Relaxed structures: amorphous Si54Zn34Sr12 oxide

A learned potential made each cell by melting and quenching, and DFT then relaxed it at 0 K.

A cell of the glass, with its volume free (O60Si21Sr5Zn13), relaxed in r2SCAN+rVV10:
99
Lattice="10.8734 0 0 0 10.8734 0 0 0 10.8734" pbc="T T T"
O 7.973 5.143 0.099
O 9.098 10.764 0.22
Si 9.516 5.318 0.378
Si 8.998 9.178 0.533
O 5.197 5.218 0.583
Si 3.119 2.389 0.693
O 10.386 3.984 0.721
O 2.938 0.82 0.789
Si 5.155 6.843 0.94
O 10.491 8.672 0.989
O 4.64 2.725 1.238
Sr 6.984 1.245 1.397
O 5.512 9.751 1.463
O 2.014 3.255 1.564
O 3.77 7.228 1.603
O 9.683 6.286 1.722
Si 5.347 4.089 1.82
O 8.047 9.074 1.846
Si 0.406 3.264 1.85
Sr 2.562 9.371 1.926
O 10.742 1.776 2.094
O 6.315 7.161 2.097
Si 10.668 7.52 2.142
Si 6.493 8.787 2.235
O 6.793 3.668 2.32
O 1.293 7.132 2.42
Zn 2.867 6.041 2.78
O 4.405 4.705 3.009
O 0.157 4.124 3.211
O 9.22 0.187 3.385
Si 10.749 0.728 3.365
O 1.16 10.654 3.372
O 10.066 8.213 3.518
O 4.011 10.391 3.617
Sr 8.084 5.044 3.81
O 6.341 0.895 3.857
O 6.468 9.129 3.864
Zn 8.521 9.441 4.347
Si 5.444 10.492 4.312
Zn 3.648 3.659 4.407
O 2.295 5.104 4.465
Zn 2.624 0.466 4.617
Si 0.724 4.814 4.565
Zn 7.988 1.266 4.711
O 0.191 1.572 4.747
O 10.617 6.08 4.738
O 8.816 2.961 5.035
Si 10.325 7.631 5.046
O 3.865 2.077 5.271
Si 10.248 2.597 5.689
O 8.916 7.883 5.739
O 0.372 3.878 5.829
O 6.89 5.505 5.845
O 0.583 8.49 5.815
O 5.359 10.182 5.877
O 8.502 10.626 5.89
O 2.537 10.236 6.227
O 3.009 7.452 6.26
Zn 5.411 2.294 6.434
Sr 5.668 7.763 6.366
Si 2.05 8.73 6.526
O 10.126 1.997 7.179
O 6.742 1.016 7.265
Si 7.146 4.968 7.339
Si 7.713 10.616 7.295
Zn 4.153 10.785 7.286
Zn 2.246 6.002 7.504
O 6.437 3.533 7.625
O 0.306 6.232 7.554
O 7.19 9.14 7.741
O 8.747 5.099 7.804
O 3.425 4.353 7.893
O 1.781 2.129 7.962
O 4.314 1.741 8.113
Sr 9.88 8.447 8.087
O 1.726 8.735 8.168
O 4.395 9.073 8.293
Si 0.249 2.338 8.408
Si 10.246 5.272 8.44
O 6.363 6.042 8.363
Si 3.154 2.836 8.467
O 8.872 10.827 8.491
O 0.078 3.881 8.801
Zn 6.455 1.906 8.978
Zn 4.623 5.538 9.073
O 3.174 6.799 9.13
Si 3.101 8.436 9.102
Zn 6.168 9.284 9.427
O 10.692 1.397 9.647
Si 9.144 0.897 9.8
O 10.152 6.042 9.907
Zn 7.36 6.639 10.006
O 5.964 0.261 10.054
O 8.082 2.054 10.062
O 3.073 3.037 10.079
O 8.41 8.35 10.161
O 5.653 7.571 10.453
O 3.005 9.228 10.472
Zn 4.318 10.642 10.82

A cell of the glass, with its volume free (O60Si21Sr5Zn13), relaxed in r2SCAN+rVV10:
99
Lattice="11.2298 0 0 0 11.2298 0 0 0 11.2298" pbc="T T T"
Sr 3.312 11.099 0.054
O 0.786 1.307 0.158
O 4.951 1.856 0.303
O 6.265 5.481 0.53
O 9.577 2.908 0.584
Zn 10.792 4.442 0.557
O 6.506 9.526 0.622
O 10.107 6.188 0.815
Si 4.831 4.994 1.025
O 7.193 2.774 1.177
Si 2.937 7.448 1.38
O 1.036 3.66 1.506
Si 1.14 2.029 1.583
Si 5.701 2.383 1.635
O 4.118 6.324 1.648
O 10.191 10.775 1.63
Sr 6.67 7.529 1.8
Si 8.651 2.864 1.9
O 2.647 1.599 1.997
Sr 10.893 8.419 1.992
O 1.601 6.922 2.096
O 5.001 3.765 2.152
O 3.541 8.771 2.225
O 5.845 1.16 2.666
O 8.712 4.291 2.7
O 0.197 1.505 2.827
O 8.844 1.558 2.843
Zn 1.237 5.16 2.772
Si 10.116 0.531 2.903
O 8.762 8.009 2.931
O 3.865 10.953 3.597
Zn 2.742 2.406 3.712
Si 3.452 9.385 3.71
O 2.638 4.342 3.842
O 10.897 5.392 3.881
Si 5.169 0.601 4
Si 9.4 4.818 4.101
O 10.112 10.884 4.278
O 2.029 9.259 4.441
Si 8.607 7.756 4.48
O 4.602 1.96 4.708
O 4.602 8.697 4.7
O 8.637 6.147 4.806
O 7.151 8.344 4.937
O 6.133 10.857 4.854
O 9.273 3.603 5.118
O 1.827 1.648 5.308
Si 2.937 4.95 5.314
O 9.814 8.49 5.363
Si 5.978 9.327 5.406
O 2.57 6.495 5.458
Zn 1.737 10.955 5.486
O 4.462 4.474 5.677
Si 9.975 10.14 5.741
Si 4.822 2.931 6.052
Sr 0.138 6.34 6.11
Zn 2.963 8.215 6.173
O 1.894 4.133 6.324
O 6.316 2.742 6.522
Zn 8.197 3.339 6.534
O 0.175 10.329 6.511
Si 2.059 2.53 6.668
O 3.147 10.411 6.731
O 8.774 10.609 6.659
O 5.744 9.24 6.978
O 3.66 2.397 7.063
O 10.399 4.516 7.519
O 1.038 2.05 7.825
O 2.682 8.3 8.089
Zn 0.462 0.029 8.215
Zn 10.236 2.663 8.279
Si 3.015 9.89 8.257
O 6.653 0.147 8.373
Zn 6.48 2.001 8.364
O 8.294 2.826 8.353
Si 5.932 9.947 8.432
O 0.798 6.331 8.516
Zn 8.666 11.156 8.485
Si 10.917 5.24 8.857
O 10.271 0.902 9.136
O 4.438 10.125 9.077
O 1.916 10.567 9.232
O 6.855 8.939 9.279
O 5.605 3.278 9.44
O 9.591 6.032 9.522
Zn 1.53 7.707 9.68
O 3.129 2.055 9.835
Zn 1.3 2.469 9.846
O 0.118 4.043 9.898
Sr 7.743 4.282 10.299
Si 4.348 2.916 10.369
O 8.643 10.506 10.363
O 11.012 8.189 10.568
Si 7.592 9.327 10.712
Si 9.821 7.129 10.753
Zn 10.155 0.394 11.077
O 3.886 4.309 11.111
O 8.409 7.905 11.069
O 2.753 8.036 11.14

A cell of the glass, with its volume free (O60Si21Sr4Zn14), relaxed in r2SCAN+rVV10:
99
Lattice="11.208 0 0 0 11.208 0 0 0 11.208" pbc="T T T"
Zn 0.705 9.262 0.171
Si 10.14 0.665 0.309
O 8.168 6.921 0.315
O 10.67 7.775 0.443
O 4.901 4.705 0.634
O 5.747 7.974 0.55
Zn 3.825 8.668 0.617
O 0.282 11.068 0.685
Zn 3.54 3.293 0.769
Si 4.95 0.311 0.919
O 10.281 2.236 0.869
Zn 0.387 3.595 0.851
O 3.655 10.576 0.897
O 4.664 1.849 1.165
O 2.072 8.293 1.225
Zn 7.39 10.432 1.312
O 8.98 0.192 1.43
Si 6.954 7.3 1.369
Sr 8.725 4.521 1.55
Zn 0.778 6.961 1.816
O 0.065 5.07 1.915
O 6.688 6.017 2.291
O 7.633 8.56 2.321
O 5.756 10.981 2.349
O 3.167 4.165 2.528
Zn 5.044 4.921 2.611
Zn 9.831 1.386 2.747
Sr 1.792 10.418 2.735
O 0.14 8.576 3.227
O 9.261 3.088 3.42
Zn 1.404 4.581 3.352
O 0.125 0.782 3.73
Zn 3.512 2.708 3.7
Si 5.138 0.078 3.825
O 1.546 6.411 3.764
O 3.752 0.86 3.863
Si 7.874 8.278 3.934
O 8.876 7.044 4.151
O 1.576 2.943 4.444
O 5.174 3.763 4.367
Si 0.797 7.696 4.366
O 6.438 0.778 4.525
O 6.448 7.808 4.539
O 4.757 9.83 4.457
O 8.29 9.631 4.785
Si 0.606 1.725 4.946
Si 9.361 3.34 5
O 1.975 8.571 5.131
O 9.658 4.887 5.346
Si 5.429 8.71 5.398
Si 9.602 6.478 5.505
O 7.934 2.878 5.603
O 11.005 7.24 5.599
O 10.5 2.41 5.687
Si 6.99 1.603 5.793
Si 5.143 3.702 5.978
O 4.347 7.712 6.006
O 1.349 0.862 6.108
Si 7.805 10.085 6.294
Si 2.785 7.902 6.353
O 6.292 9.54 6.509
O 7.849 0.473 6.628
O 5.729 2.221 6.572
O 3.626 3.593 6.601
Zn 2.593 2.078 6.808
O 2.231 6.433 6.819
O 8.744 6.866 6.832
O 5.779 4.891 6.852
O 8.763 9.43 7.429
O 2.66 8.943 7.57
O 11.116 5.574 7.993
Zn 7.165 5.422 8.054
Si 8.482 7.938 8.051
Si 1.469 5.962 8.169
O 8.714 4.312 8.349
Sr 0.248 0.119 8.354
Zn 4.345 4.332 8.369
O 7.006 7.544 8.491
O 1.956 1.917 8.633
O 2.227 4.596 8.742
Si 10.128 4.672 8.966
Si 2.455 8.582 9.149
O 11.095 3.394 9.332
O 1.664 7.131 9.252
O 9.497 7.823 9.3
Si 1.524 3.224 9.421
O 5.751 5.528 9.536
O 5.118 3.098 9.649
Sr 7.318 1.663 9.687
O 1.443 9.707 9.653
Zn 5.584 7.475 9.8
O 3.899 8.404 9.835
O 9.63 0.589 9.992
O 9.977 5.484 10.405
Si 5.828 4.24 10.609
Si 9.608 7.057 10.733
O 1.902 3.23 10.985
O 7.296 3.717 11.006
O 6.211 11.181 11.118

A cell of the glass, with its volume free (O60Si21Sr5Zn13), relaxed in r2SCAN+rVV10:
99
Lattice="11.1634 0 0 0 11.1634 0 0 0 11.1634" pbc="T T T"
O 9.773 2.86 0.154
O 0.307 10.363 0.306
O 9.064 0.379 0.46
O 2.938 10.799 0.481
O 3.095 3.855 0.781
Si 9.914 10.19 0.81
O 4.782 5.891 0.925
Sr 3.598 8.229 0.919
O 1.236 1.656 1.008
Si 1.482 0.057 1.052
O 10.998 4.882 1.103
Zn 10.882 6.816 1.382
Zn 1.936 5.258 1.527
O 1.564 7.155 1.506
Sr 4.386 1.503 1.575
Zn 6.187 6.422 2.063
O 5.542 8.205 2.405
O 9.97 9.964 2.374
O 7.682 5.564 2.628
O 1.45 10.839 2.672
Sr 10.628 2.995 2.813
O 9.848 7.166 2.865
O 5.698 10.858 2.924
O 1.472 4.507 3.202
Si 5.982 9.354 3.435
Si 8.87 6.073 3.572
O 3.454 1.024 3.779
O 7.594 9.244 3.829
Sr 0.527 8.546 3.866
Zn 9.178 10.744 3.904
Si 2.021 0.397 4.056
O 9.723 4.829 4.173
O 9.055 1.397 4.368
Zn 5.228 0.759 4.512
O 1.037 1.686 4.475
O 3.78 4.128 4.462
Si 2.315 4.796 4.506
O 2.433 6.404 4.897
O 8.334 6.884 4.932
O 5.254 9.077 4.909
O 5.767 2.527 5.102
Si 8.362 8.496 5.119
O 9.771 9.247 5.144
O 1.831 10.396 5.128
Si 4.643 3.508 5.708
O 1.461 4.063 5.714
Si 9.214 1.856 5.922
Si 0.883 2.553 5.863
Zn 10.397 5.251 5.901
O 10.48 2.914 5.966
O 6.08 0 6.135
O 0.281 6.935 6.208
Si 5.984 9.559 6.301
Si 1.914 6.873 6.402
O 7.441 8.837 6.409
O 3.694 2.502 6.608
O 5.218 4.72 6.592
O 8.073 2.647 6.691
O 9.689 0.535 6.755
Zn 6.434 1.689 6.906
O 2.223 8.335 7.007
Zn 2.124 10.276 7.005
O 1.37 1.757 7.17
O 2.472 5.781 7.45
O 9.616 5.33 7.627
O 5.219 9.158 7.639
Si 2.895 1.815 7.848
Sr 7.266 4.709 7.821
Zn 0.33 8.307 7.873
Zn 4.321 5.676 8.013
O 3.251 0.231 8.093
O 0.265 10.199 8.08
Si 10.079 11.102 8.198
O 5.848 2.655 8.432
O 5.754 6.762 8.677
O 8.871 10.158 8.743
Si 9.913 6.23 8.912
O 8.959 7.543 8.874
Si 5.526 8.319 9.018
O 0.262 6.795 9.145
O 2.951 2.6 9.215
Zn 1.722 5.36 9.175
O 10.061 1.182 9.289
Si 8.471 8.885 9.645
O 3.573 5.317 9.837
O 6.88 8.855 9.797
Zn 3.961 10.779 9.842
O 0.574 3.986 9.909
O 4.298 8.837 9.936
Si 5.986 2.246 9.963
O 7.612 2.071 10.198
O 9.424 5.302 10.187
O 5.232 0.941 10.515
Si 9.098 1.582 10.544
Zn 1.867 2.705 10.72
O 5.489 3.551 10.891
Si 10.476 4.261 10.879
Si 4.29 4.672 11.142
O 9.258 8.962 11.09

A cell of the glass, with its volume free (O60Si21Sr5Zn13), relaxed in r2SCAN+rVV10:
99
Lattice="11.008 0 0 0 11.008 0 0 0 11.008" pbc="T T T"
O 6.127 6.76 0.08
O 7.329 2.848 0.158
Si 5.598 8.305 0.266
O 2.249 7.828 0.441
Zn 0.708 10.408 0.384
Si 7.571 6.071 0.477
O 10.169 1.85 0.628
O 10.056 9.151 0.829
O 3.304 4.645 1.08
Zn 1.941 6.092 1.196
O 8.336 7.264 1.176
Zn 0.503 3.008 1.28
O 7.229 4.964 1.629
Si 7.016 3.309 1.682
O 5.405 3.058 1.819
O 0.484 4.908 1.796
O 5.029 8.422 1.769
O 2.056 2.015 1.877
Si 9.358 8.229 1.961
Zn 3.064 8.867 2.082
O 0.575 10.854 2.197
Sr 5.033 5.961 2.447
Sr 9.242 0.424 2.488
Zn 3.599 3.083 2.453
O 3.205 10.658 2.58
Si 1.904 0.587 2.707
O 10.368 7.172 2.735
O 7.894 2.556 2.766
O 2.778 7.073 2.88
Si 10.809 5.617 3.128
O 8.559 9.082 3.086
O 9.605 4.849 3.783
Sr 6.073 9.319 4.047
O 1.553 1.06 4.23
O 2.921 3.392 4.231
O 0.93 5.918 4.285
Zn 8.793 3.221 4.353
O 6.618 6.896 4.374
Si 2.069 7.088 4.357
O 5.104 4.78 4.503
O 1.339 8.549 4.494
O 9.203 1.334 4.794
Si 2.16 2.272 5.115
Sr 8.98 7.463 5.156
Si 6.205 5.631 5.297
O 10.446 10.096 5.4
O 7.509 4.572 5.485
Zn 3.451 4.848 5.516
O 3.115 6.814 5.535
O 4.415 10.109 5.601
O 0.948 3.122 5.779
Si 0.831 9.357 5.802
Si 9.732 0.447 6.019
O 3.187 1.557 6.158
O 7.125 8.845 6.308
O 1.928 10.278 6.45
Si 3.42 10.981 6.525
O 9.556 3.533 6.651
O 5.705 6.038 6.8
Si 8.294 4.53 6.935
O 0.347 8.225 6.888
O 10.804 1.199 6.973
O 8.573 10.938 7.013
Si 10.963 2.802 7.051
O 8.882 6.005 7.168
Sr 4.7 8.299 7.271
O 3.327 4.369 7.414
Si 7.748 9.652 7.538
O 1.155 5.92 7.683
O 7.24 3.965 8.026
Zn 5.333 4.66 8.1
O 3.859 10.793 8.055
Si 1.938 4.605 8.212
Si 0.904 7.426 8.193
O 0.849 3.398 8.267
O 8.626 8.679 8.515
O 6.605 10.259 8.534
O 2.336 8.067 8.715
Zn 9.07 6.772 8.872
O 9.525 2.36 9.101
O 10.848 7.499 9.397
Zn 3.542 0.644 9.689
Zn 8.237 3.619 9.67
O 2.3 4.889 9.787
O 10.694 10.988 9.834
Zn 9.852 9.221 9.882
O 4.965 4.339 9.952
O 4.455 8.464 10.092
Si 6.773 10.736 10.084
Si 9.676 1.215 10.196
O 8.377 5.532 10.209
Si 2.816 8.647 10.175
O 8.226 0.379 10.439
O 5.474 0.598 10.449
O 3.34 2.442 10.448
O 2.43 10.184 10.491
Si 3.473 4.055 10.556
Zn 5.447 2.461 10.779
O 6.769 9.375 11.002

A cell of the glass, with its volume free (O62Si22Sr4Zn14), relaxed in r2SCAN+rVV10:
102
Lattice="11.4689 0 0 0 11.4689 0 0 0 11.4689" pbc="T T T"
O 2.87 5.767 0.009
O 10.324 4.573 0.117
O 7.673 4.734 0.186
Zn 4.961 9.667 0.153
O 3.683 2.358 0.33
Si 10.893 3.041 0.329
O 10.414 9.137 0.61
O 8.979 6.839 0.739
O 4.555 7.777 0.685
O 1.977 8.212 0.75
O 3.406 10.608 0.764
O 9.648 2.116 0.921
Si 6.628 3.705 0.901
Si 3.128 7.057 0.97
Zn 3.503 4.24 1.126
O 5.408 4.58 1.386
Si 9.401 8.228 1.442
O 0.542 3.191 1.493
Zn 3.492 0.903 1.602
O 8.056 9.144 1.653
Zn 2.268 9.629 1.968
O 7.445 2.974 2.137
Si 8.669 1.888 2.169
O 8.263 0.332 2.314
O 3.024 6.296 2.438
O 1.763 1.07 2.693
Si 1.4 2.671 2.753
O 2.789 3.486 2.818
Si 7.787 10.304 2.762
O 10.094 7.95 2.87
O 6.183 10.35 2.98
O 4.779 1.078 3.171
O 9.365 2.453 3.531
O 1.844 9.693 3.779
Si 3.002 6.542 4.038
Si 5.366 11.311 4.033
Zn 4.131 2.687 4.08
O 0.442 2.93 4.078
O 3.845 7.952 4.136
O 8.582 9.793 4.098
Zn 1.241 0.027 4.295
Sr 7.871 4.587 4.273
Si 9.387 8.33 4.292
Si 10.587 2.088 4.549
O 10.862 0.52 4.64
O 8.337 7.151 4.616
O 5.686 3.65 4.663
O 1.518 6.583 4.667
O 4.111 10.515 4.661
Si 3.125 9.26 4.758
O 3.769 5.443 4.979
O 6.36 0.142 5.298
O 10.456 8.647 5.426
O 2.944 2.606 5.597
Si 5.14 4.807 5.649
Zn 6.738 7.65 5.59
O 6.354 5.844 5.726
Zn 0.706 7.966 5.759
O 10.027 2.741 5.918
O 1.886 0.169 6.15
O 2.49 8.841 6.17
O 6.005 9.14 6.26
Sr 1.498 4.739 6.365
Sr 9.906 10.782 6.625
Si 2.287 1.651 6.683
Si 6.3 10.653 6.676
O 0.904 2.428 7.084
O 4.807 4.247 7.119
Si 10.778 2.632 7.417
Zn 2.104 10.193 7.493
O 5.059 11.241 7.534
O 0.113 6.861 7.625
O 7.646 10.786 7.575
O 0.302 9.521 7.683
O 10.694 4.126 7.925
O 10.235 1.286 8.083
O 3.146 1.467 8.056
O 2.614 4.856 8.443
Zn 10.222 5.79 8.526
Si 4.225 4.67 8.57
Si 0.38 8.172 8.571
Si 4.065 0.28 8.677
O 4.739 6.097 9.137
O 3.102 10.523 9.109
O 1.804 8.052 9.348
Zn 7.542 10.365 9.458
O 4.666 3.492 9.597
Zn 2.716 6.404 9.63
O 8.849 5.987 9.749
O 10.632 8.289 9.665
Zn 10.862 0.731 9.819
O 4.891 0.847 9.948
O 9.386 10.662 10.031
O 11.442 2.363 10.496
O 6.37 9.368 10.471
O 0.425 10.57 10.485
Zn 2.169 9.656 10.633
Si 10.546 9.665 10.561
Si 4.832 2.309 10.657
Sr 6.299 6.926 10.675
Si 9.053 5.495 11.258
O 6.298 2.482 11.355
